Relaxed structures from a DFT study of these cases, among others:
- MoO2Cl2 adsorbed on a full inhibitor layer of butylamine (bound by BuNH2 → C4H10N* + ½ H2; 5.9 per nm²) on bare Mo(110)
- the reaction MoO2Cl2 → MoO2Cl* + Cl* at a full inhibitor layer of butylamine (bound by BuNH2 → C4H10N* + ½ H2; 5.9 per nm²) on bare Mo(110)
- the reaction MoO2Cl2 → MoO2Cl2* (between the inhibitors) at a full inhibitor layer of butylamine (bound by BuNH2 → C4H10N* + ½ H2; 5.9 per nm²) on bare Mo(110)
- the reaction [C4H10N]* + MoO2Cl2 → Cl* + [C4H10N]MoO2Cl* at a full inhibitor layer of butylamine (bound by BuNH2 → C4H10N* + ½ H2; 5.9 per nm²) on bare Mo(110)
- MoO2Cl2 adsorbed on a full inhibitor layer of butylamine (bound by BuNH2 → C4H10N* + ½ H2; 5.9 per nm²), less one molecule per cell, on bare Mo(110)
- the reaction MoO2Cl2 → MoOCl2* + O* at a full inhibitor layer of butylamine (bound by BuNH2 → C4H10N* + ½ H2; 5.9 per nm²), less one molecule per cell, on bare Mo(110)
- the reaction [C4H10N]* + MoO2Cl2 → Cl* + [C4H10N]MoO2Cl* at a full inhibitor layer of butylamine (bound by BuNH2 → C4H10N* + ½ H2; 5.9 per nm²), less one molecule per cell, on bare Mo(110)
- the reaction MoO2Cl2 → MoO2Cl* + Cl* at a full inhibitor layer of butylamine (bound by BuNH2 → C4H10N* + ½ H2; 5.9 per nm²), less one molecule per cell, on bare Mo(110)

They can include metastable forms and reference structures, such as a clean host or a free molecule. Learned potentials proposed many of the starting structures, and made any amorphous part.

A slab (C32H80Mo88N8), relaxed in r2SCAN+rVV10 with the first 44 atoms held:
208
Lattice="12.9631 0 0 -6.1003 11.8623 0 0 0 27.5" pbc="T T F"
Mo 6.482 0 6
Mo 9.15 0.539 6
Mo 11.819 1.078 6
Mo 1.525 1.618 6
Mo 4.194 2.157 6
Mo 6.863 2.696 6
Mo 9.532 3.235 6
Mo -0.762 3.774 6
Mo 1.906 4.314 6
Mo 4.575 4.853 6
Mo 7.244 5.392 6
Mo -3.05 5.931 6
Mo -0.381 6.47 6
Mo 2.288 7.01 6
Mo 4.957 7.549 6
Mo 7.625 8.088 6
Mo -2.669 8.627 6
Mo 0 9.166 6
Mo 2.669 9.706 6
Mo 5.338 10.245 6
Mo -4.957 10.784 6
Mo -2.288 11.323 6
Mo 0 0 8.223
Mo 2.669 0.539 8.223
Mo 5.338 1.078 8.223
Mo 8.007 1.618 8.223
Mo 10.676 2.157 8.223
Mo 0.381 2.696 8.223
Mo 3.05 3.235 8.223
Mo 5.719 3.774 8.223
Mo 8.388 4.314 8.223
Mo -1.906 4.853 8.223
Mo 0.763 5.392 8.223
Mo 3.431 5.931 8.223
Mo 6.1 6.47 8.223
Mo 8.769 7.01 8.223
Mo -1.525 7.549 8.223
Mo 1.144 8.088 8.223
Mo 3.813 8.627 8.223
Mo 6.482 9.166 8.223
Mo -3.813 9.706 8.223
Mo -1.144 10.245 8.223
Mo 1.525 10.784 8.223
Mo 4.194 11.323 8.223
Mo 9.142 0.541 10.416
Mo 4.18 2.152 10.444
Mo 9.533 3.241 10.445
Mo -0.365 6.472 10.437
Mo -0.017 9.15 10.44
Mo 6.484 0.011 10.464
Mo 11.823 1.068 10.471
Mo 1.524 1.591 10.454
Mo 6.849 2.699 10.469
Mo -0.745 3.788 10.456
Mo 1.901 4.311 10.451
Mo 4.59 4.874 10.461
Mo 7.27 5.433 10.476
Mo -3.042 5.947 10.503
Mo 2.273 7 10.472
Mo 4.934 7.526 10.464
Mo 7.6 8.061 10.481
Mo -2.677 8.609 10.452
Mo 2.659 9.7 10.465
Mo 5.349 10.247 10.47
Mo -4.941 10.796 10.452
Mo -2.274 11.342 10.453
Mo 10.651 2.145 12.492
Mo 3.104 3.19 12.543
Mo 5.775 3.774 12.538
Mo 6.44 9.153 12.516
Mo -3.835 9.772 12.535
Mo 1.542 10.777 12.508
Mo 2.671 0.548 12.595
Mo 7.999 1.593 12.631
Mo 0.358 2.691 12.636
Mo 8.419 4.251 12.61
Mo -1.946 4.877 12.608
Mo 3.44 5.813 12.648
Mo -1.496 7.59 12.645
Mo 3.767 8.686 12.613
Mo -1.154 10.266 12.551
Mo 4.225 11.309 12.647
Mo -0.02 0.052 12.729
Mo 5.362 1.065 12.719
Mo 0.806 5.359 12.679
Mo 1.142 8.012 12.669
Mo 6.087 6.467 12.795
Mo 8.778 7.173 12.833
N 9.792 4.149 14.348
N 6.791 1.106 14.377
N 0.491 3.994 14.361
N 4.613 6.16 14.419
N -2.657 7.635 14.425
N 2.419 8.439 14.373
N 5.463 11.526 14.419
H 9.889 3.133 14.497
N 7.372 6.916 14.466
H 6.826 0.148 14.726
H -0.436 4.049 14.773
H 4.498 7.107 14.778
H 5.564 10.596 14.823
H 7.46 6.018 14.937
H 2.471 7.549 14.87
H -2.046 9.615 14.856
H 2.339 10.468 14.888
H 2.461 3.912 15.021
H -2.579 6.782 14.967
H 7.466 8.897 15.14
H 11.564 1.587 15.25
H 6.821 3.005 15.261
C 2.095 9.488 15.348
H 1.268 1.696 15.353
H 4.543 4.277 15.353
C -2.494 8.746 15.376
C 11.223 0.578 15.521
C 7.074 1.971 15.528
C 1.452 3.811 15.452
C 7.074 7.927 15.488
H 10.129 0.636 15.636
C 4.863 5.301 15.584
H 5.985 8.061 15.597
H 1.017 9.492 15.571
H 8.159 1.962 15.733
C 9.627 4.661 15.72
H 9.218 5.671 15.686
H -3.463 9.11 15.748
H 5.941 5.235 15.799
C 1.34 2.458 16.142
H -1.353 5.403 16.138
H 8.873 4.054 16.243
H 1.347 4.627 16.185
H -0.641 8.009 16.154
H 2.773 0.083 16.437
H -1.557 3.681 16.395
H 3.941 9.351 16.442
H 3.437 2.48 16.476
C -2.049 4.651 16.535
C -1.608 8.353 16.547
H -0.033 0.175 16.75
H 5.281 1.757 16.689
H 0.413 2.408 16.723
H 3.078 5.78 16.679
C 2.863 9.361 16.653
C 11.841 0.169 16.849
C 6.348 1.543 16.793
C 4.163 5.82 16.832
H 8.722 7.446 16.788
H 6.434 0.454 16.898
C 7.642 7.602 16.862
C 2.545 2.152 17.022
H 4.416 6.881 16.96
H -2.056 7.489 17.058
H 2.626 8.387 17.104
H -0.902 10.313 17.074
H 5.459 10.995 17.073
H 7.216 6.651 17.212
H 2.831 11.433 17.214
C 2.704 0.675 17.356
H 7.743 9.649 17.506
C -1.406 9.468 17.56
C 2.527 10.47 17.64
H 11.462 2.117 17.683
H 1.44 10.524 17.759
H 1.861 0.292 17.936
H 3.611 0.495 17.938
H 2.506 2.748 17.942
H 6.895 3.294 17.92
H 4.475 3.994 17.925
C 7.362 8.693 17.885
H -2.382 9.849 17.881
C 11.398 1.07 17.999
C 6.916 2.205 18.041
C -2.261 4.878 18.026
H 6.277 8.819 17.993
H 7.975 1.932 18.137
C 4.538 5.072 18.103
H 10.337 0.891 18.208
H -2.852 5.789 18.187
H 5.587 5.278 18.348
H 10.099 4.057 18.431
H -0.351 5.823 18.411
H 0.352 8.586 18.478
H -0.34 4.073 18.627
C -0.939 4.976 18.776
C -0.615 9.003 18.776
H 4.257 10.167 18.916
C 3.172 10.262 19.003
H 0.277 1.243 19.127
H 2.606 5.199 19.075
H -3.891 8.283 19.151
C 7.987 8.39 19.24
C 12.217 0.885 19.27
C 6.167 1.809 19.306
H 5.122 2.126 19.259
C 3.65 5.453 19.28
H -1.155 8.219 19.313
H 6.174 0.723 19.435
H 3.694 6.529 19.473
H 2.797 9.348 19.472
H -0.425 9.818 19.477
H 6.172 11.693 19.56
H 7.597 7.456 19.653
H 2.964 11.094 19.68
H -1.084 5.105 19.849
H 7.79 9.185 19.962
H 11.788 1.441 20.106
H 6.612 2.255 20.198
H 3.945 4.936 20.195

A slab (C32Cl2H80Mo89N8O2), relaxed in r2SCAN+rVV10 with the first 44 atoms held:
213
Lattice="12.9631 0 0 -6.1003 11.8623 0 0 0 30" pbc="T T F"
Mo 6.482 0 6
Mo 9.15 0.539 6
Mo 11.819 1.078 6
Mo 1.525 1.618 6
Mo 4.194 2.157 6
Mo 6.863 2.696 6
Mo 9.532 3.235 6
Mo -0.762 3.774 6
Mo 1.906 4.314 6
Mo 4.575 4.853 6
Mo 7.244 5.392 6
Mo -3.05 5.931 6
Mo -0.381 6.47 6
Mo 2.288 7.01 6
Mo 4.957 7.549 6
Mo 7.625 8.088 6
Mo -2.669 8.627 6
Mo 0 9.166 6
Mo 2.669 9.706 6
Mo 5.338 10.245 6
Mo -4.957 10.784 6
Mo -2.288 11.323 6
Mo 0 0 8.223
Mo 2.669 0.539 8.223
Mo 5.338 1.078 8.223
Mo 8.007 1.618 8.223
Mo 10.676 2.157 8.223
Mo 0.381 2.696 8.223
Mo 3.05 3.235 8.223
Mo 5.719 3.774 8.223
Mo 8.388 4.314 8.223
Mo -1.906 4.853 8.223
Mo 0.763 5.392 8.223
Mo 3.431 5.931 8.223
Mo 6.1 6.47 8.223
Mo 8.769 7.01 8.223
Mo -1.525 7.549 8.223
Mo 1.144 8.088 8.223
Mo 3.813 8.627 8.223
Mo 6.482 9.166 8.223
Mo -3.813 9.706 8.223
Mo -1.144 10.245 8.223
Mo 1.525 10.784 8.223
Mo 4.194 11.323 8.223
Mo 9.121 0.536 10.426
Mo 1.5 1.609 10.411
Mo 4.174 2.156 10.437
Mo 9.526 3.249 10.433
Mo 1.894 4.316 10.445
Mo 0.004 9.146 10.42
Mo -4.96 10.798 10.448
Mo 11.798 1.076 10.455
Mo 6.84 2.68 10.473
Mo -0.758 3.78 10.46
Mo 4.586 4.874 10.478
Mo 7.269 5.444 10.466
Mo -3.045 5.94 10.507
Mo -0.377 6.457 10.469
Mo 2.286 7.007 10.466
Mo 4.939 7.523 10.464
Mo 7.602 8.075 10.46
Mo -2.665 8.61 10.454
Mo 2.673 9.699 10.464
Mo 5.336 10.263 10.477
Mo -2.281 11.315 10.464
Mo 0.369 11.839 10.47
Mo 10.663 2.096 12.477
Mo 6.371 9.104 12.502
Mo 1.516 10.826 12.539
Mo 2.649 0.547 12.562
Mo 8.033 1.567 12.591
Mo 0.404 2.686 12.631
Mo 3.067 3.164 12.591
Mo 5.846 3.822 12.552
Mo 8.415 4.217 12.606
Mo -1.946 4.791 12.642
Mo 0.771 5.388 12.616
Mo 3.444 5.829 12.641
Mo -1.477 7.593 12.626
Mo 1.138 8.035 12.641
Mo 3.723 8.693 12.628
Mo -3.878 9.716 12.647
Mo -1.131 10.19 12.681
Mo 4.245 11.319 12.697
Mo -0.015 0.041 12.764
Mo 5.282 1.065 12.825
Mo 6.081 6.498 12.817
Mo 8.776 7.162 12.814
O -4.5 11.277 14.001
N 6.947 0.612 14.218
N 0.052 4.144 14.255
N 9.624 4.079 14.412
N 4.613 6.273 14.446
N -2.599 7.097 14.366
N 2.384 8.385 14.38
N 5.548 11.479 14.445
Cl 4.668 2.81 14.487
H -0.914 3.922 14.529
N 7.362 7.11 14.452
H 0.587 11.523 14.527
H 9.755 3.076 14.582
H -2.433 6.126 14.635
H 4.378 7.221 14.742
O -1.079 10.244 14.705
Mo -2.549 11.365 14.656
H 2.426 7.451 14.79
H 5.695 10.543 14.813
H 6.139 8.752 14.946
H 7.459 6.317 15.076
H 7.882 9.071 15.051
H 1.699 4.992 15.217
H 2.508 10.31 15.215
H 11.429 1.516 15.309
H 7.268 2.397 15.267
C 7.114 8.318 15.264
C 7.396 1.321 15.436
H 5.743 4.771 15.399
H -2.743 8.9 15.407
C 0.694 4.649 15.483
C 2.103 9.324 15.484
C 11.749 0.509 15.612
H 8.474 1.146 15.574
C -2.633 7.836 15.631
H 1.018 9.44 15.621
C 9.126 4.594 15.705
C 5.078 5.592 15.672
H 9.127 5.681 15.69
H 8.073 4.295 15.837
H 0.145 5.535 15.822
H -0.161 0.596 15.921
H -0.508 7.789 15.922
H 3.335 4.412 16.041
H 5.69 6.297 16.231
H -3.52 7.541 16.204
H 1.577 2.92 16.444
H 9.847 0.077 16.451
C -1.416 7.602 16.507
H 5.582 1.144 16.574
H -0.159 3.033 16.612
C 0.761 3.63 16.615
C 3.993 5.076 16.598
Cl 2.944 0.489 16.735
C 6.642 0.9 16.685
H 3.817 8.787 16.667
C 10.892 0.01 16.767
H -1.987 4.302 16.768
H -1.398 6.541 16.794
C 7.077 8.12 16.787
C 2.726 8.855 16.79
H 0.595 11.671 16.79
C 9.905 4.111 16.915
H 3.384 5.922 16.942
H 4.987 10.802 16.917
H 9.789 3.024 17.002
H 7.606 7.19 17.037
H 2.377 7.832 16.992
H 6.051 7.984 17.148
H -4.246 9.465 17.152
H 7.154 10.193 17.341
H 5.198 3.511 17.42
C 7.714 9.276 17.542
H -1.124 9.479 17.51
H 7.191 2.652 17.807
C 4.561 4.319 17.796
C -1.425 8.458 17.77
H 2.668 10.765 17.784
C 7.196 1.562 17.939
H 11.238 1.813 17.901
C 0.906 4.318 17.969
H 1.775 4.981 17.952
C 2.388 9.729 17.99
C 11.098 0.745 18.094
H 8.247 1.281 18.068
H 0.041 4.975 18.124
H 9.638 5.861 18.13
H 1.304 9.733 18.135
C 9.429 4.785 18.196
H -2.449 8.538 18.153
H 3.743 3.824 18.326
H 8.339 4.691 18.267
H 6.216 5.648 18.31
H 0.253 0.318 18.401
H 0.468 7.663 18.485
H 10.184 0.665 18.692
C 5.341 5.189 18.775
C 12.261 0.221 18.924
C -0.534 7.883 18.864
H 1.834 2.629 18.964
C 7.786 9.009 19.037
H 5.355 1.487 19.076
C 1.022 3.342 19.128
H 4.168 9.261 19.132
C 6.401 1.191 19.183
H 0.104 2.763 19.237
H 4.714 6 19.159
H -0.948 6.943 19.241
H 8.388 8.118 19.241
H 6.01 11.03 19.164
H 6.419 0.11 19.345
C 3.081 9.253 19.258
H -1.805 4.292 19.412
C 10.069 4.213 19.453
H 2.786 8.23 19.507
H 6.793 8.83 19.461
H 9.819 3.155 19.569
H 5.692 4.606 19.629
H -4.729 9.848 19.572
H -0.432 8.566 19.709
H 12.345 0.762 19.868
H 6.803 1.672 20.077
H 1.204 3.859 20.073
H 2.841 9.888 20.114
H 9.729 4.738 20.348

A slab (C32Cl2H80Mo89N8O2), relaxed in r2SCAN+rVV10 with the first 44 atoms held:
213
Lattice="12.9631 0 0 -6.1003 11.8623 0 0 0 30" pbc="T T F"
Mo 6.482 0 6
Mo 9.15 0.539 6
Mo 11.819 1.078 6
Mo 1.525 1.618 6
Mo 4.194 2.157 6
Mo 6.863 2.696 6
Mo 9.532 3.235 6
Mo -0.762 3.774 6
Mo 1.906 4.314 6
Mo 4.575 4.853 6
Mo 7.244 5.392 6
Mo -3.05 5.931 6
Mo -0.381 6.47 6
Mo 2.288 7.01 6
Mo 4.957 7.549 6
Mo 7.625 8.088 6
Mo -2.669 8.627 6
Mo 0 9.166 6
Mo 2.669 9.706 6
Mo 5.338 10.245 6
Mo -4.957 10.784 6
Mo -2.288 11.323 6
Mo 0 0 8.223
Mo 2.669 0.539 8.223
Mo 5.338 1.078 8.223
Mo 8.007 1.618 8.223
Mo 10.676 2.157 8.223
Mo 0.381 2.696 8.223
Mo 3.05 3.235 8.223
Mo 5.719 3.774 8.223
Mo 8.388 4.314 8.223
Mo -1.906 4.853 8.223
Mo 0.763 5.392 8.223
Mo 3.431 5.931 8.223
Mo 6.1 6.47 8.223
Mo 8.769 7.01 8.223
Mo -1.525 7.549 8.223
Mo 1.144 8.088 8.223
Mo 3.813 8.627 8.223
Mo 6.482 9.166 8.223
Mo -3.813 9.706 8.223
Mo -1.144 10.245 8.223
Mo 1.525 10.784 8.223
Mo 4.194 11.323 8.223
Mo 9.14 0.551 10.405
Mo 4.187 2.127 10.408
Mo 1.879 4.332 10.394
Mo 7.251 5.418 10.435
Mo -0.007 9.157 10.426
Mo 11.815 1.074 10.485
Mo 1.527 1.624 10.464
Mo 6.865 2.711 10.458
Mo 9.542 3.246 10.466
Mo -0.75 3.791 10.479
Mo 4.593 4.871 10.467
Mo 9.902 5.905 10.452
Mo -0.393 6.467 10.476
Mo 2.281 7.01 10.465
Mo 4.932 7.529 10.456
Mo 7.601 8.065 10.463
Mo -2.664 8.614 10.47
Mo 2.66 9.705 10.471
Mo 5.344 10.25 10.455
Mo -4.956 10.804 10.453
Mo -2.268 11.294 10.462
Mo 0.385 11.844 10.46
Mo 10.66 2.117 12.523
Mo -1.537 7.522 12.516
Mo 6.456 9.135 12.512
Mo 1.505 10.788 12.499
Mo 8.032 1.582 12.649
Mo 3.116 3.292 12.564
Mo 5.806 3.798 12.585
Mo 8.427 4.235 12.619
Mo 0.785 5.425 12.646
Mo 3.435 5.896 12.635
Mo 3.746 8.685 12.613
Mo -3.85 9.567 12.64
Mo 4.246 11.29 12.641
Mo 2.623 0.448 12.693
Mo 5.412 1.121 12.693
Mo 0.453 2.656 12.66
Mo 8.72 7.004 12.666
Mo 1.138 8.115 12.667
Mo 6.847 11.83 12.732
Mo -1.892 4.849 12.77
Mo 6.097 6.442 12.824
Mo -1.24 10.238 12.776
O 4.569 2.658 13.873
O -1.811 11.83 13.862
N 6.866 0.996 14.337
N 9.748 3.971 14.34
N -0.466 5.396 14.382
N 4.596 6.201 14.435
N 7.53 6.852 14.446
N 2.448 8.416 14.374
N -2.59 9.443 14.399
N 5.503 11.163 14.387
Mo 2.355 2.102 14.527
H 9.806 2.959 14.542
H -2.484 8.45 14.627
H 5.649 10.184 14.647
H 6.79 0.025 14.653
H 4.519 7.139 14.825
H 2.504 7.477 14.771
H -0.353 4.504 14.863
H 7.56 5.95 14.914
H -0.282 7.408 14.998
H 7.678 8.852 15.085
H 2.497 10.372 15.132
Cl 0.133 2.452 15.214
H 4.748 4.258 15.249
H 6.973 2.853 15.302
C -0.473 6.413 15.442
H 11.157 1.04 15.46
H 9.709 5.662 15.545
C 7.378 7.874 15.495
C 2.316 9.35 15.5
C 6.735 1.812 15.557
C 4.466 5.26 15.572
H -2.884 11.186 15.551
C 9.536 4.591 15.66
C -2.674 10.132 15.708
C 5.172 11.836 15.654
H 6.32 7.961 15.781
H -0.56 10.092 15.759
H 5.69 1.801 15.892
H 3.407 5.188 15.858
H -1.464 6.471 15.918
H 1.291 9.325 15.893
H 8.48 4.469 15.955
H 4.195 11.482 16.002
H 1.57 6.205 16.086
H 4.313 9.178 16.298
H -3.517 9.722 16.268
H -5.756 11.832 16.346
H 8.688 1.395 16.373
H -1.511 4.093 16.498
C 0.566 6.106 16.517
H -3.702 7.658 16.537
C -1.374 9.957 16.483
H 6.34 5.524 16.59
C 3.279 9.018 16.633
C 7.635 1.313 16.673
C 8.189 7.556 16.749
C 6.212 11.589 16.736
H 7.441 0.243 16.828
Cl 3.08 2.018 16.825
C 10.399 4.022 16.774
H 0.48 5.047 16.793
C 5.272 5.637 16.804
H 3.193 7.944 16.849
H -1.302 8.921 16.837
H 10.189 2.951 16.89
H 8.036 6.504 17.008
H 6.223 10.517 16.97
H 5.114 6.695 17.054
H 4.933 0.083 17.243
H 0.585 8.013 17.522
C -1.17 10.927 17.642
H 11.992 1.59 17.739
H 3.071 10.87 17.71
H 7.539 3.132 17.804
H 5.075 3.729 17.765
C 0.444 6.958 17.774
H 8.031 9.45 17.774
C 3.016 9.797 17.916
C 12.04 0.528 18.002
C 7.385 2.06 17.975
C 4.92 4.781 18.013
H -2.635 5.811 17.957
C 7.814 8.395 17.962
C 10.186 4.735 18.105
H 6.73 8.328 18.115
H -0.178 10.752 18.077
H 6.33 1.947 18.248
H 3.849 4.868 18.222
H -0.577 6.876 18.167
H 1.988 9.605 18.244
H -3.221 11.013 18.334
H 11.053 0.26 18.397
H 9.147 4.612 18.431
H 2.466 6.649 18.494
H 1.115 0.652 18.705
C -2.223 10.827 18.734
H 5.013 9.687 18.754
H 9.324 1.667 18.862
H -0.79 4.343 18.875
C 1.438 6.551 18.852
C 3.987 9.444 19.035
C 0.14 0.325 19.072
C 8.266 1.586 19.12
H 6.799 5.035 19.065
H 1.298 5.507 19.144
H -3.348 7.932 19.076
C -1.831 4.241 19.191
C 5.727 5.16 19.245
C 8.532 7.936 19.223
H -2.219 9.839 19.199
H 3.947 8.377 19.268
H 8.065 0.538 19.359
H 10.962 3.185 19.414
H 7.082 11.135 19.358
H 5.564 6.207 19.521
H 8.233 6.922 19.496
H -2.049 11.568 19.517
H 1.337 7.169 19.746
H 3.758 9.995 19.949
H -0.088 0.898 19.974
H 8.097 2.172 20.026
H 5.463 4.542 20.105
H -1.958 4.803 20.118
H 8.316 8.592 20.069

A slab (C32Cl2H80Mo89N8O2), relaxed in r2SCAN+rVV10 with the first 44 atoms held:
213
Lattice="12.9631 0 0 -6.1003 11.8623 0 0 0 30" pbc="T T F"
Mo 6.482 0 6
Mo 9.15 0.539 6
Mo 11.819 1.078 6
Mo 1.525 1.618 6
Mo 4.194 2.157 6
Mo 6.863 2.696 6
Mo 9.532 3.235 6
Mo -0.762 3.774 6
Mo 1.906 4.314 6
Mo 4.575 4.853 6
Mo 7.244 5.392 6
Mo -3.05 5.931 6
Mo -0.381 6.47 6
Mo 2.288 7.01 6
Mo 4.957 7.549 6
Mo 7.625 8.088 6
Mo -2.669 8.627 6
Mo 0 9.166 6
Mo 2.669 9.706 6
Mo 5.338 10.245 6
Mo -4.957 10.784 6
Mo -2.288 11.323 6
Mo 0 0 8.223
Mo 2.669 0.539 8.223
Mo 5.338 1.078 8.223
Mo 8.007 1.618 8.223
Mo 10.676 2.157 8.223
Mo 0.381 2.696 8.223
Mo 3.05 3.235 8.223
Mo 5.719 3.774 8.223
Mo 8.388 4.314 8.223
Mo -1.906 4.853 8.223
Mo 0.763 5.392 8.223
Mo 3.431 5.931 8.223
Mo 6.1 6.47 8.223
Mo 8.769 7.01 8.223
Mo -1.525 7.549 8.223
Mo 1.144 8.088 8.223
Mo 3.813 8.627 8.223
Mo 6.482 9.166 8.223
Mo -3.813 9.706 8.223
Mo -1.144 10.245 8.223
Mo 1.525 10.784 8.223
Mo 4.194 11.323 8.223
Mo 9.131 0.565 10.43
Mo 4.17 2.165 10.395
Mo 1.925 4.325 10.423
Mo 7.621 8.054 10.444
Mo -2.642 8.615 10.443
Mo -0.006 9.166 10.412
Mo -4.95 10.769 10.408
Mo 6.476 0.017 10.467
Mo 11.808 1.078 10.45
Mo 1.519 1.604 10.458
Mo 6.837 2.707 10.465
Mo 9.526 3.247 10.496
Mo -0.729 3.797 10.461
Mo 4.592 4.891 10.485
Mo 7.234 5.407 10.462
Mo 9.901 5.899 10.458
Mo -0.387 6.449 10.476
Mo 2.284 7.019 10.494
Mo 4.917 7.54 10.484
Mo 2.642 9.71 10.485
Mo 5.336 10.241 10.454
Mo -2.292 11.318 10.467
Mo 2.757 0.614 12.544
Mo 10.779 2.183 12.494
Mo 5.749 3.752 12.533
Mo -1.535 7.529 12.491
Mo 6.464 9.162 12.463
Mo 1.465 10.712 12.49
Mo 0.431 2.708 12.572
Mo 3.06 3.202 12.561
Mo 8.402 4.25 12.639
Mo 8.76 7.039 12.607
Mo 0.053 0.085 12.739
Mo 5.354 1.069 12.661
Mo 7.945 1.569 12.749
Mo 0.754 5.384 12.706
Mo 3.416 5.802 12.653
Mo 1.163 8.043 12.688
Mo -3.76 9.638 12.681
Mo -1.188 10.236 12.666
Mo 4.231 11.292 12.703
Mo 3.721 8.691 12.838
Mo -1.907 4.845 12.87
Mo 6.076 6.514 12.916
O 7.6 10.173 13.872
O 5.36 8.411 14.067
N 6.598 0.925 14.398
N 4.63 5.882 14.432
N 7.639 6.704 14.434
N -2.45 9.882 14.405
Cl 9.691 1.115 14.471
N 9.611 4.227 14.459
N -0.49 5.309 14.477
N 2.307 8.227 14.492
H 9.753 3.236 14.607
Mo 5.719 10.488 14.576
H 0.584 11.809 14.684
H 7.721 5.76 14.789
H -2.353 8.955 14.819
N 0.004 0.41 14.899
H 4.673 3.834 14.913
H 2.443 7.292 14.873
H -0.409 4.453 15.022
H 4.548 6.755 14.954
H -0.234 7.331 15.006
H 0.916 0.015 15.121
H -2.686 11.835 15.143
H 7.586 8.628 15.274
H 0.2 2.465 15.362
C 4.782 4.812 15.417
C -0.687 6.417 15.425
H 2.374 10.122 15.413
H 6.911 2.709 15.456
H -1.76 6.636 15.533
C -2.774 10.794 15.503
C 6.495 1.711 15.647
C 7.783 7.607 15.588
C 1.978 9.121 15.622
H 0.884 9.218 15.713
C -0.164 1.527 15.823
C 9.341 4.719 15.816
H -3.817 10.636 15.821
H 5.436 1.858 15.904
H 5.792 4.837 15.853
H 9.584 5.778 15.891
H 8.838 7.6 15.906
H 8.263 4.631 16.037
H 11.74 1.662 16.05
H 2.757 4.778 16.127
H -0.834 10.734 16.418
C 3.762 4.943 16.537
H 5.855 7.298 16.455
H 8.269 0.907 16.57
H -1.843 3.899 16.733
H 0.982 6.051 16.731
C -1.878 10.571 16.707
Cl 4.762 10.887 16.714
C 7.214 1.054 16.816
C -0.106 6.15 16.805
C 6.898 7.285 16.786
H 3.644 8.533 16.824
H 1.697 1.306 16.866
C 10.046 3.958 16.933
H 3.794 5.984 16.886
C 2.558 8.615 16.936
H 6.803 0.051 16.977
H 9.686 2.921 16.963
H -1.95 9.512 16.986
C 0.624 1.253 17.095
H 2.182 7.605 17.132
H -0.473 5.186 17.173
H 7.107 6.273 17.154
H 0.41 0.222 17.402
H -0.115 8.197 17.437
H 3.747 3.001 17.483
H 6.859 9.297 17.539
H 4.029 0.619 17.676
C 4.019 4.034 17.732
C -0.48 7.235 17.803
H -1.572 7.324 17.84
H 7.424 2.883 17.921
H 5.093 4.024 17.946
C 7.062 8.293 17.925
H -3.731 8.506 17.913
H 2.428 10.547 17.852
C -2.245 11.425 17.912
H 0.51 3.22 17.957
C 7.108 1.85 18.111
C 2.243 9.509 18.131
H -3.319 11.327 18.105
C 0.287 2.184 18.243
H -2.868 5.694 18.182
C 9.78 4.65 18.267
H 6.061 1.906 18.427
H -0.792 2.135 18.418
H 8.696 4.684 18.434
H 1.179 9.436 18.38
C 8.424 8.27 18.609
H 6.283 8.104 18.671
H 2.186 4.517 18.797
H 8.994 1.136 18.907
C 3.265 4.496 18.972
H 8.634 7.29 19.043
H -0.391 11.11 18.992
H 4.142 9.352 19.139
C 7.955 1.251 19.227
H 3.573 5.509 19.245
H 1.145 6.868 19.186
C 0.059 6.971 19.201
C -1.467 11.033 19.16
H 2.111 1.832 19.361
H -1.419 4.062 19.383
H -4.496 9.007 19.415
C 3.087 9.167 19.351
H -1.684 9.998 19.439
H 7.596 0.257 19.504
C 1.03 1.822 19.52
C 10.458 4.021 19.475
H 10.177 2.973 19.592
H -0.356 6.048 19.613
H 2.979 8.116 19.632
H 3.45 3.847 19.829
H 0.754 0.817 19.851
H -0.188 7.784 19.887
H -1.72 11.669 20.011
H 7.939 1.873 20.123
H 2.806 9.772 20.216
H 0.806 2.517 20.333
H 10.183 4.545 20.393
